Relaxed structures: amorphous Ge53Hf47 oxide

A learned potential made each cell by melting and quenching, and DFT then relaxed it at 0 K.

A cell of the glass, with its volume free (Ge18Hf16O68), relaxed in r2SCAN+rVV10:
102
Lattice="11.1293 0 0 0 11.1293 0 0 0 11.1293" pbc="T T T"
O 5.858 1.857 0.129
Hf 1.319 3.008 0.12
O 2.893 4.456 0.083
Hf 4.121 0.686 0.294
Ge 7.613 1.217 0.45
O 4.508 7.771 0.453
O 2.875 10.139 0.75
O 9.401 0.772 0.864
O 5.371 4.918 1.063
O 2.373 1.708 1.308
O 0.176 4.047 1.301
O 5.868 10.241 1.414
Ge 3.577 5.001 1.634
Ge 5.393 8.59 1.686
O 6.718 7.466 2.025
O 7.432 1.223 2.236
O 2.121 5.885 2.268
O 4.458 0.927 2.414
Ge 0.378 5.389 2.387
Ge 6.199 5.855 2.424
Ge 2.559 9.785 2.441
O 10.499 6.744 2.468
O 3.607 3.573 2.691
Hf 9.54 0.654 2.94
O 4.026 8.796 2.896
O 10.346 10.042 2.887
O 4.489 6.082 2.975
O 1.554 8.496 2.961
Ge 2.884 1.544 3.055
O 7.348 4.82 3.095
Hf 6.14 0.029 3.351
O 2.225 11.092 3.5
O 0.139 1.617 3.575
Hf 10.708 8.328 3.816
Hf 2.898 7.174 3.942
O 9.029 2.628 4.031
O 0.352 4.49 3.96
O 6.222 9.293 4.158
O 8.14 10.942 4.241
O 8.786 7.967 4.371
Ge 10.699 2.988 4.494
Ge 3.791 3.81 4.491
O 2.848 2.313 4.66
O 1.002 6.92 4.702
O 5.459 3.885 4.84
Hf 7.508 3.782 4.889
Ge 7.805 9.276 4.903
O 5.371 0.786 4.991
O 2.849 5.195 4.965
O 9.1 4.817 5.472
O 3.558 7.933 5.581
O 10.911 9.1 5.689
Hf 0.944 5.415 5.934
O 7.414 2.204 6.181
O 0.113 3.361 6.184
Ge 5.916 1.385 6.513
O 8.044 9.253 6.662
O 7.096 4.877 6.808
O 10.474 6.363 6.825
O 4.842 2.662 7.132
Ge 8.901 5.44 7.113
O 3.684 0.374 7.253
O 4.553 5.517 7.31
Hf 10.073 8.418 7.252
Hf 3.837 7.397 7.419
O 2.056 6.06 7.461
Ge 5.642 4.176 7.639
O 2.409 3.272 7.692
O 6.131 0.155 7.809
O 5.465 8.8 7.803
O 1.137 1.033 7.968
Ge 2.811 1.599 8.142
O 8.468 6.899 8.128
Hf 0.235 2.759 8.197
Ge 4.449 10.228 8.2
O 9.485 4.186 8.342
O 9.524 1.585 8.398
O 3.012 9.093 8.41
Hf 7.374 9.804 8.581
O 9.385 9.893 8.649
O 6.805 3.12 8.731
O 0.287 8.181 8.669
Ge 8.488 2.849 8.963
Hf 2.871 4.935 9.015
O 4.804 4.191 9.359
O 3.533 6.772 9.44
O 1.012 4.134 9.519
O 3.116 1.721 9.93
Ge 8.176 6.949 9.923
O 7.234 8.401 9.992
O 4.558 10.415 9.979
O 7.83 0.138 10.146
Hf 10.01 0.165 10.097
O 0.094 1.832 10.235
O 7.385 5.472 10.357
Ge 11.092 8.155 10.378
Hf 3.104 8.493 10.407
Hf 6.254 3.877 10.668
O 9.721 7.097 10.736
O 8.185 2.836 10.777
O 10.961 9.82 10.909
O 1.463 7.657 11.11

A cell of the glass, with its volume free (Ge18Hf16O68), relaxed in r2SCAN+rVV10:
102
Lattice="10.9729 0 0 0 10.9729 0 0 0 10.9729" pbc="T T T"
Hf 7.282 9.941 0.043
O 3.408 7.847 0.084
O 2.352 5.201 0.25
O 8.425 0.83 0.494
Ge 10.032 6.56 0.551
O 1.221 10.217 0.623
O 6.902 8.011 0.706
O 10.312 4.862 0.76
O 5.754 10.955 0.825
O 4.921 5.722 1.058
O 3.137 1.339 1.229
O 6.99 3.29 1.212
Hf 1.948 8.56 1.301
Hf 1.072 1.035 1.387
Ge 4.324 0.211 1.749
Ge 3.335 5.374 1.687
O 9.705 7.592 1.874
O 8.143 9.809 1.999
Ge 8.79 0.479 2.175
O 7.617 5.881 2.194
O 3.427 9.727 2.277
O 0.828 3.078 2.359
Ge 10.599 4.365 2.406
O 2.585 6.79 2.473
O 10.437 0.55 2.563
Ge 7.503 4.201 2.562
Hf 7.803 7.798 2.571
O 9.146 3.655 3.015
O 7.646 1.455 3.091
O 3.262 4.222 3.091
O 1.241 8.805 3.274
O 0.305 5.635 3.376
O 6.069 8.35 3.404
O 4.825 0.533 3.465
O 1.899 0.908 3.537
Hf 1.918 2.812 4.016
O 4.917 6.026 3.999
Ge 6.432 0.863 4.147
O 6.569 3.906 4.061
Hf 1.503 6.989 4.196
Hf 2.66 10.122 4.232
Ge 5.107 7.648 4.633
O 7.212 10.37 4.726
O 9.179 8.224 4.771
O 3.453 8.251 4.791
Ge 4.015 4.828 4.911
O 8.372 5.688 4.906
O 3.661 3.041 5.179
O 2.402 5.489 5.373
O 10.383 0.728 5.523
O 0.732 3.308 5.507
Ge 7.639 4.138 5.474
O 5.989 1.744 5.585
O 8.534 2.67 5.589
O 1.253 9.537 5.646
Hf 10.179 9.828 5.676
Ge 9.414 6.742 5.803
O 3.261 0.312 5.882
O 0.222 6.653 5.869
O 6.085 8.032 6.117
Ge 4.345 1.652 6.164
Ge 6.765 9.646 6.244
O 4.904 5.331 6.397
Hf 10.146 2.387 6.627
Hf 0.999 4.92 7.035
O 8.353 9.912 6.996
O 7.125 4.471 7.088
O 9.825 4.598 7.079
O 5.752 10.669 7.231
O 9.018 7.113 7.5
O 10.663 9.474 7.571
Hf 1.83 9.872 7.616
O 4.262 2.418 7.688
O 3.647 9.115 7.664
O 0.609 3.172 8.083
Ge 4.636 5.471 8.091
O 9.633 1.219 8.21
O 2.818 5.034 8.188
O 1.488 0.637 8.37
Hf 8.321 5.207 8.47
O 0.493 6.115 8.6
Ge 4.871 9.898 8.573
Ge 8.718 10.791 8.558
Hf 10.425 7.938 8.918
O 1.465 8.402 8.926
O 4.104 6.916 8.973
O 6.153 5.667 9.159
Ge 1.15 2.066 9.318
O 7.246 0.404 9.368
Ge 4.138 1.91 9.376
O 4.067 0.16 9.521
O 8.469 3.639 9.585
O 5.911 8.963 9.625
Hf 2.207 6.515 9.705
O 9.051 9.466 9.719
O 2.687 2.674 9.906
O 5.509 2.668 10.034
O 9.107 6.646 10.011
Hf 7.373 2.347 10.519
Hf 5.349 7.092 10.663
O 0.236 1.854 10.764
O 0.558 7.404 10.961

A cell of the glass, with its volume free (Ge18Hf16O68), relaxed in r2SCAN+rVV10:
102
Lattice="11.156 0 0 0 11.156 0 0 0 11.156" pbc="T T T"
O 10.8 4.208 0.113
Ge 9.089 4.155 0.28
O 10.714 10.933 0.607
Hf 1.475 4.593 0.664
O 8.129 8.333 0.808
O 3.822 0.437 0.947
O 3.506 5.388 1.003
O 0.227 8.162 0.976
O 4.253 8.212 1.067
Ge 7.832 1.393 1.243
O 8.364 5.487 1.214
O 8.901 2.759 1.347
O 2.615 3.193 1.581
Hf 9.706 9.492 1.563
O 8.277 10.94 1.802
Ge 3.08 1.521 2.092
O 0.78 5.606 2.235
Ge 7.261 5.41 2.548
O 5.779 6.454 2.501
Ge 0.209 7.175 2.483
O 1.476 0.95 2.603
O 6.206 3.984 2.558
Ge 5.148 8.125 2.606
O 6.158 9.499 2.582
O 6.839 1.451 2.719
Hf 4.124 4.421 2.668
O 9.808 7.781 2.961
O 4.195 2.401 3.205
O 10.218 10.198 3.354
O 3.075 5.568 3.812
Hf 7.212 10.774 3.775
O 1.058 7.919 3.925
O 3.303 10.873 3.928
O 8.252 5.427 3.989
O 4.136 8.258 4.052
Ge 1.773 0.486 4.288
Hf 6.073 2.521 4.265
O 5.675 0.631 4.793
Hf 10.515 8.982 4.816
Hf 2.669 7.073 4.935
O 5.155 4.233 4.964
O 1.92 2.051 5.089
O 8.516 0.074 5.197
O 8.567 8.421 5.193
O 6.397 9.515 5.194
Ge 8.418 6.615 5.286
O 10.266 6.644 5.32
Hf 4.472 10.043 5.332
O 0.895 10.51 5.325
O 7.714 2.706 5.373
O 6.538 6.815 5.414
O 11.066 4.003 5.603
O 10.52 1.52 6
Ge 8.791 1.537 6.12
Ge 5.525 5.509 6.088
Ge 0.747 2.546 6.302
O 4.119 6.531 6.35
O 2.75 8.829 6.271
Ge 11.088 5.54 6.379
O 1.617 6.172 6.512
O 3.446 0.08 6.647
Hf 7.158 8.577 6.826
O 10.804 9.226 6.984
O 8.278 6.682 7.135
O 5.231 8.947 7.269
Hf 1.477 10.251 7.317
O 1.546 3.574 7.615
O 6.157 4.977 7.618
O 1.35 1.195 7.68
O 8.359 9.949 7.697
O 8.559 1.59 7.872
Hf 3.667 7.889 7.913
O 5.923 0.547 7.973
Ge 4.223 0.662 8.11
O 10.826 5.592 8.111
Hf 1.61 5.438 8.616
O 1.741 8.329 8.626
Ge 9.893 9.462 8.582
O 3.782 2.236 8.706
Hf 7.418 5.77 8.908
O 3.557 6.049 8.852
Ge 2.032 2.365 8.956
O 0.12 10.605 8.998
Hf 7.534 0.477 9.076
O 7.334 7.874 9.093
O 3.392 10.656 9.146
O 10.408 8.143 9.68
O 8.428 4.367 9.838
O 4.259 8.28 9.789
O 2.036 3.935 9.932
O 8.753 10.158 10.033
Ge 0.923 8.12 10.339
O 1.495 1.482 10.445
O 6.079 5.919 10.4
O 1.52 6.426 10.526
Ge 7.466 8.932 10.509
O 6.12 10.099 10.473
Ge 0.788 11.071 10.618
Hf 4.307 6.51 10.723
O 7.262 1.475 10.764
O 1.882 9.64 10.921
Hf 4.125 9.964 10.961

A cell of the glass, with its volume free (Ge18Hf16O68), relaxed in r2SCAN+rVV10:
102
Lattice="10.9785 0 0 0 10.9785 0 0 0 10.9785" pbc="T T T"
O 1.974 6.635 0.11
O 6.426 7.513 0.14
Hf 4.685 0.617 0.207
Ge 2.917 5.185 0.161
Ge 2.404 8.701 0.234
O 2.765 10.643 0.243
O 9.261 2.488 0.31
O 10.64 4.611 0.268
Ge 1.485 0.87 0.631
Ge 10.158 9.957 0.566
O 5.524 9.712 0.822
O 8.475 10.682 0.757
O 6.537 1.533 0.872
O 6.905 5.15 1.148
Hf 8.793 4.281 1.248
O 9.332 6.305 1.248
O 0.228 0.04 1.477
O 1.787 2.292 1.595
Ge 5.725 8.17 1.726
O 2.907 4.673 1.813
O 4.788 6.577 1.881
O 2.593 8.531 1.937
O 9.861 8.836 1.902
O 4.216 1.366 2.094
Ge 3.238 2.93 2.384
Ge 8.843 7.553 2.361
O 4.995 3.541 2.48
O 7.128 7.598 2.743
O 7.437 3.498 2.843
Hf 6.096 1.89 2.982
Hf 5.975 5.19 3.034
O 1.232 6.29 3
Hf 3.067 6.989 3.048
O 9.69 4.323 3.089
O 4.745 8.578 3.274
O 5.767 0.125 3.798
O 9.513 7.05 3.946
O 2.728 10.821 3.946
Ge 4.362 10.131 4.007
O 2.854 2.935 4.123
O 4.146 5.434 4.118
Hf 10.908 5.496 4.136
O 8.56 1.668 4.348
O 9.207 9.99 4.575
Hf 8.315 3.609 4.74
O 7.061 5.312 4.834
O 5.965 2.846 4.927
O 2.783 7.693 4.972
O 0.301 1.069 5.11
Ge 3.187 4.337 5.13
Ge 9.576 0.567 5.233
Ge 1.691 0.033 5.383
O 1.594 4.957 5.547
O 10.065 4.178 5.564
Hf 9.417 8.366 5.602
O 0.761 9.445 5.555
O 4.421 9.648 5.714
O 0.035 6.797 5.94
Ge 1.402 7.909 6.09
O 7.603 8.047 6.111
O 4.935 6.647 6.313
Ge 4.027 8.062 6.542
O 4.018 4.003 6.644
Ge 5.784 3.142 6.677
O 6.454 0.303 6.758
O 2.704 0.427 6.756
O 7.69 2.93 6.781
Hf 6.849 6.393 6.761
O 9.272 0.465 6.995
Hf 0.144 4.785 7.196
O 8.678 5.534 7.329
Hf 4.609 0.01 7.424
O 2.458 7.872 7.462
O 10.091 8.659 7.451
O 4.871 2.077 7.784
Ge 7.769 0.332 7.878
O 6.249 4.494 7.901
O 4.786 8.971 7.887
O 1.495 3.454 7.959
Ge 8.196 4.038 8.178
O 9.895 3.41 8.291
Hf 3.399 3.36 8.723
O 6.434 7.029 8.72
O 7.66 9.682 8.722
O 0.226 5.796 8.897
Ge 9.335 9.012 8.941
O 7.738 1.473 9.24
O 5.253 10.832 9.395
Hf 5.682 8.809 9.683
O 10.083 10.356 9.781
Hf 0.182 3.256 9.873
O 7.927 4.49 9.905
O 4.359 4.966 10.043
O 9.262 7.662 10.013
O 0.868 1.461 10.099
O 3.823 2.059 10.148
O 2.065 4.003 10.209
Hf 6.311 5.668 10.218
O 3.807 8.326 10.25
Hf 10.855 6.614 10.662
O 0.647 8.65 10.868
Ge 8.088 1.208 10.975

A cell of the glass, with its volume free (Ge18Hf16O68), relaxed in r2SCAN+rVV10:
102
Lattice="11.1213 0 0 0 11.1213 0 0 0 11.1213" pbc="T T T"
Hf 4.218 0.122 0.003
O 6.242 10.981 0.061
Hf 2.338 8.435 0.197
O 4.697 5.701 0.322
Hf 7.266 9.305 0.553
Hf 6.503 2.063 0.665
Hf 1.594 2.942 0.872
Hf 6.539 5.586 0.874
O 6.658 7.542 0.864
O 3.775 9.549 0.883
O 0.486 8.798 1.078
O 8.207 1.279 1.308
O 9.183 9.077 1.287
O 2.316 6.88 1.478
O 0.233 4.127 1.636
O 5.806 3.618 1.794
O 5.027 1.078 1.891
O 0.784 1.429 1.877
O 10.301 6.533 1.882
O 3.011 3.22 2.279
Ge 10.392 8.22 2.306
O 7.466 5.465 2.612
O 6.778 9.588 2.641
Ge 8.851 1.191 2.921
Ge 4.478 3.853 2.935
Ge 11.008 5.255 2.859
O 10.015 10.958 3.031
O 4.34 5.599 3.124
Ge 2.808 6.483 3.054
Ge 0.561 0.421 3.243
O 2.046 10.611 3.266
Hf 5.646 0.006 3.437
O 9.427 2.692 3.568
O 0.353 8.392 3.665
O 1.445 5.512 3.774
O 8.775 7.735 3.83
O 7.411 0.874 3.868
Ge 8.144 5.998 4.076
Ge 7.292 8.678 4.09
O 9.8 5.188 4.166
O 3.121 7.69 4.239
O 4.404 9.823 4.316
O 6.367 7.238 4.529
O 5.007 3.42 4.592
Ge 2.821 10.324 4.833
O 0.434 0.734 5.003
O 5.378 0.964 5.222
O 7.098 9.87 5.293
Hf 9.306 3.314 5.447
O 0.241 3.651 5.447
Ge 0.492 8.377 5.419
O 7.797 4.967 5.485
Hf 4.572 7.364 5.61
O 2.907 0.786 5.719
O 9.233 1.13 5.717
Ge 4.127 2.173 5.664
O 2.647 3.219 5.674
O 10.205 9.312 5.917
O 1.849 9.377 5.923
Hf 1.648 5.142 6.017
O 7.368 2.65 6.104
O 3.55 5.753 6.065
O 0.575 6.818 6.114
Hf 7.241 0.599 6.172
Hf 1.15 2.055 6.401
Ge 10.256 10.999 6.414
Hf 6.171 4.206 6.67
O 4.46 8.795 6.932
O 5.918 6.275 7.131
O 4.783 2.74 7.24
O 0.42 0.34 7.526
O 10.32 2.782 7.487
O 8.793 10.68 7.509
O 8.061 7.8 7.563
O 6.177 11.029 7.722
O 1.235 4.57 7.92
O 2.218 1.957 8.177
O 7.302 3.952 8.225
Ge 5.092 9.786 8.218
Ge 8.95 9.107 8.295
Ge 6.681 7.148 8.443
Ge 11.045 3.754 8.773
O 4.386 4.753 8.819
O 10.563 8.745 8.821
Hf 3.736 2.864 9.144
O 5.853 8.48 9.244
O 3.946 10.559 9.268
O 9.828 4.875 9.427
Hf 1.075 0.697 9.484
Ge 8.129 4.581 9.565
O 7.292 6.157 9.827
O 2.781 7.112 9.873
O 8.399 9.353 9.991
O 0.429 2.712 10.106
Ge 3.563 5.595 10.146
O 1.418 9.938 10.197
O 10.43 0.337 10.29
O 5.153 2.044 10.288
O 2.675 4.087 10.543
Hf 10.462 9.588 10.665
O 2.628 1.424 10.766
O 7.505 3.878 11.053

A cell of the glass, with its volume free (Ge18Hf16O68), relaxed in r2SCAN+rVV10:
102
Lattice="11.212 0 0 0 11.212 0 0 0 11.212" pbc="T T T"
O 7.862 11.029 0.236
O 3.928 3.499 0.293
Ge 9.067 3.141 0.408
O 7.457 2.502 0.761
O 6.356 5.203 1.018
Hf 2.074 7.102 0.983
O 1.25 5.277 1.087
O 2.556 9.452 1.125
Hf 4.29 10.705 1.182
O 5.415 1.474 1.373
Ge 7.268 0.856 1.579
O 10.208 3.518 1.641
O 1.965 2.992 1.698
Ge 9.077 7.991 1.714
O 7.351 7.981 2.138
O 6.206 10.691 2.222
Hf 3.902 2.606 2.275
O 9.782 6.473 2.423
O 3.062 0.626 2.472
O 9.723 9.305 2.605
Ge 6.227 5.132 2.735
O 3.019 6.993 2.685
O 8.472 0.878 2.836
Hf 0.524 4.049 2.754
O 0.247 11.166 2.808
O 4.984 3.997 3.066
Ge 6.637 9.233 3.129
O 4.874 9.008 3.304
O 7.773 4.6 3.362
Ge 1.6 0.799 3.468
O 5.775 6.514 3.721
O 0.881 2.404 3.778
Ge 9.107 5.618 3.835
Ge 4.283 7.413 3.793
Hf 9.756 10.893 3.786
O 3.446 2.344 4.288
O 10.325 4.423 4.39
O 1.835 4.849 4.408
O 7.639 9.771 4.441
O 1.846 0.071 5.085
O 8.803 6.63 5.188
Ge 2.596 3.443 5.272
O 10.424 1.142 5.351
O 3.598 7.352 5.368
O 0.526 7.484 5.62
O 9.927 9.746 5.616
Hf 2.069 6.299 5.932
Ge 0.752 0.897 6.18
O 1.361 2.636 6.311
Hf 10.575 3.514 6.37
O 3.417 4.48 6.47
Hf 7.911 9.479 6.46
O 6.391 5.036 6.635
O 6.707 7.989 6.562
Ge 10.783 8.543 6.598
O 5.753 2.376 6.73
O 7.253 0.062 6.798
Hf 7.753 6.352 6.881
O 0.693 4.977 7.011
O 9.309 4.681 7.426
Ge 5.9 0.856 7.491
O 9.238 8.15 7.513
O 4.399 0.032 7.716
O 10.347 2.158 7.74
Hf 5.093 3.99 7.657
O 1.168 0.448 7.824
O 2.212 6.797 7.978
O 0.366 9.081 8.039
O 4.428 8.244 8.586
Ge 0.95 5.535 8.694
Hf 2.97 0.673 8.947
O 4.039 2.503 8.924
O 8.042 6.181 8.943
O 7.034 9.53 8.903
O 4.899 5.613 9.011
O 9.324 10.703 9.01
O 10.725 6.613 9.073
Ge 9.55 5.162 9.179
Ge 3.601 6.779 9.162
O 6.549 1.007 9.262
Hf 10.867 1.044 9.302
O 6.298 3.684 9.445
O 11.143 4.267 9.579
Hf 10.306 8.705 9.584
O 2.623 10.046 9.586
O 2.376 5.084 9.657
Ge 5.659 8.724 9.718
Ge 7.725 10.951 9.728
O 1.424 1.88 10.04
Hf 6.634 5.531 10.327
Hf 5.297 2.332 10.544
O 0.04 10.472 10.499
O 9.723 1.95 10.569
O 6.314 7.412 10.588
O 8.681 4.625 10.694
O 3.855 0.782 10.841
O 3.459 7.079 10.894
O 0.799 8.084 10.86
Ge 1.578 9.705 10.883
Hf 1.941 3.603 10.982
O 5.239 9.793 11.001
O 9.272 8.089 11.202
